Relaxed crystal structures

ScHfO3F (P21/c), relaxed in r2SCAN:
{"group": "P2_1/c", "cell": {"a": 10.263, "b": 5.169, "c": 5.26, "beta": 99.51}, "sites": [["F", "4e", 0.0301, 0.3294, 0.3407], ["Sc", "4e", 0.1544, 0.0309, 0.2118], ["O", "4e", 0.225, 0.7542, 0.4825], ["O", "4e", 0.2745, 0.2419, 0.5156], ["Hf", "4e", 0.3619, 0.9611, 0.7915], ["O", "4e", 0.4639, 0.6611, 0.6612]]}

Hf2O3S (P21/c), relaxed in r2SCAN:
{"group": "P2_1/c", "cell": {"a": 11.492, "b": 5.136, "c": 5.128, "beta": 94.12}, "sites": [["S", "4e", 0.0706, 0.4906, 0.2615], ["Hf", "4e", 0.167, 0.0092, 0.2756], ["O", "4e", 0.2647, 0.7637, 0.535], ["O", "4e", 0.2852, 0.256, 0.5585], ["Hf", "4e", 0.3772, 0.9711, 0.8184], ["O", "4e", 0.4673, 0.6517, 0.6811]]}

Hf2O3Se (P21/c), relaxed in r2SCAN:
{"group": "P2_1/c", "cell": {"a": 11.876, "b": 5.123, "c": 5.233, "beta": 93.56}, "sites": [["Se", "4e", 0.0759, 0.4982, 0.2603], ["Hf", "4e", 0.1793, 0.0088, 0.2728], ["O", "4e", 0.2761, 0.7668, 0.5229], ["O", "4e", 0.2933, 0.2653, 0.57], ["Hf", "4e", 0.3835, 0.9719, 0.8111], ["O", "4e", 0.4812, 0.7101, 0.6241]]}

Rb2Sc2HfO6 (P63/mcm), relaxed in r2SCAN:
{"group": "P6_3/mcm", "cell": {"a": 5.531, "c": 13.244}, "sites": [["Hf", "2b", 0, 0, 0], ["Sc", "4d", "1/3", "2/3", 0], ["Rb", "4c", "1/3", "2/3", 0.25], ["O", "12k", 0.3302, 0, 0.0796]]}

Hf6O11S (P21/c), relaxed in r2SCAN:
{"group": "P2_1/c", "cell": {"a": 31.884, "b": 5.172, "c": 5.242, "beta": 97.54}, "sites": [["S", "4e", 0.0253, 0.4877, 0.2705], ["Hf", "4e", 0.06, 0.0115, 0.2954], ["O", "4e", 0.0948, 0.7648, 0.5646], ["O", "4e", 0.1026, 0.2573, 0.597], ["Hf", "4e", 0.1353, 0.9669, 0.8655], ["O", "4e", 0.1688, 0.6653, 0.7245], ["O", "4e", 0.1904, 0.331, 0.4038], ["Hf", "4e", 0.2238, 0.0385, 0.2622], ["O", "4e", 0.2517, 0.7566, 0.5287], ["O", "4e", 0.2679, 0.2415, 0.564], ["Hf", "4e", 0.2957, 0.9596, 0.8316], ["O", "4e", 0.3283, 0.6601, 0.6953], ["O", "4e", 0.3516, 0.3397, 0.367], ["Hf", "4e", 0.3841, 0.0409, 0.2305], ["O", "4e", 0.4117, 0.758, 0.4979], ["O", "4e", 0.4282, 0.2419, 0.5333], ["Hf", "4e", 0.4558, 0.959, 0.8007], ["O", "4e", 0.4883, 0.6598, 0.6645]]}

ScHfO3(OH) (P21/c), relaxed in r2SCAN:
{"group": "P2_1/c", "cell": {"a": 10.41, "b": 5.183, "c": 5.34, "beta": 101.2}, "sites": [["H", "4e", 0.9681, 0.1717, 0.453], ["O", "4e", 0.0233, 0.2803, 0.372], ["Sc", "4e", 0.1591, 0.0422, 0.1983], ["O", "4e", 0.2259, 0.7547, 0.4738], ["O", "4e", 0.2807, 0.2437, 0.5056], ["Hf", "4e", 0.3635, 0.9579, 0.7874], ["O", "4e", 0.4659, 0.6679, 0.6528]]}

ScHf5O11(OH) (P21/c), relaxed in r2SCAN:
{"group": "P2_1/c", "cell": {"a": 30.403, "b": 5.181, "c": 5.312, "beta": 90.15}, "sites": [["H", "4e", 0.99, 0.1737, 0.469], ["O", "4e", 0.008, 0.2811, 0.3622], ["Sc", "4e", 0.0537, 0.0415, 0.1384], ["O", "4e", 0.0762, 0.7547, 0.3891], ["O", "4e", 0.0946, 0.2438, 0.4], ["Hf", "4e", 0.1225, 0.9583, 0.651], ["O", "4e", 0.1568, 0.6673, 0.4793], ["O", "4e", 0.18, 0.3338, 0.146], ["Hf", "4e", 0.2142, 0.0422, 0.9778], ["O", "4e", 0.2427, 0.7577, 0.2208], ["O", "4e", 0.2599, 0.2424, 0.2485], ["Hf", "4e", 0.2884, 0.9579, 0.4914], ["O", "4e", 0.3227, 0.668, 0.3216], ["O", "4e", 0.3457, 0.332, 0.9913], ["Hf", "4e", 0.38, 0.0421, 0.8215], ["O", "4e", 0.4085, 0.7575, 0.0642], ["O", "4e", 0.4257, 0.2425, 0.0922], ["Hf", "4e", 0.4542, 0.9579, 0.3349], ["O", "4e", 0.4885, 0.6681, 0.165]]}

ScHf4O9(OH) (Pca21), relaxed in r2SCAN:
{"group": "Pca2_1", "cell": {"a": 5.206, "b": 25.317, "c": 5.273}, "sites": [["H", "4a", 0.2393, 0.99, 0.423], ["O", "4a", 0.3675, 0.0129, 0.3483], ["Sc", "4a", 0.0434, 0.0641, 0.2135], ["O", "4a", 0.7527, 0.0911, 0.4635], ["O", "4a", 0.2383, 0.1125, 0.4765], ["Hf", "4a", 0.9576, 0.1461, 0.7267], ["O", "4a", 0.661, 0.1868, 0.5629], ["O", "4a", 0.339, 0.2155, 0.2188], ["Hf", "4a", 0.0423, 0.2562, 1.0554], ["O", "4a", 0.7583, 0.2903, 0.2995], ["O", "4a", 0.2418, 0.311, 0.3241], ["Hf", "4a", 0.958, 0.3452, 0.5681], ["O", "4a", 0.6635, 0.3862, 0.4027], ["O", "4a", 0.3352, 0.4141, 1.063], ["Hf", "4a", 0.0411, 0.4553, 0.8917], ["O", "4a", 0.7525, 0.4893, 0.1473]]}

ScHfO3(OH) (P21/c), relaxed in r2SCAN:
{"group": "P2_1/c", "cell": {"a": 10.379, "b": 5.213, "c": 5.253, "beta": 99.97}, "sites": [["H", "4e", 0.0737, 0.5267, 0.2138], ["O", "4e", 0.0385, 0.3777, 0.2875], ["Sc", "4e", 0.1575, 0.0383, 0.2027], ["O", "4e", 0.2263, 0.7561, 0.4799], ["O", "4e", 0.2794, 0.2394, 0.5098], ["Hf", "4e", 0.3639, 0.9601, 0.7894], ["O", "4e", 0.4633, 0.6573, 0.6634]]}
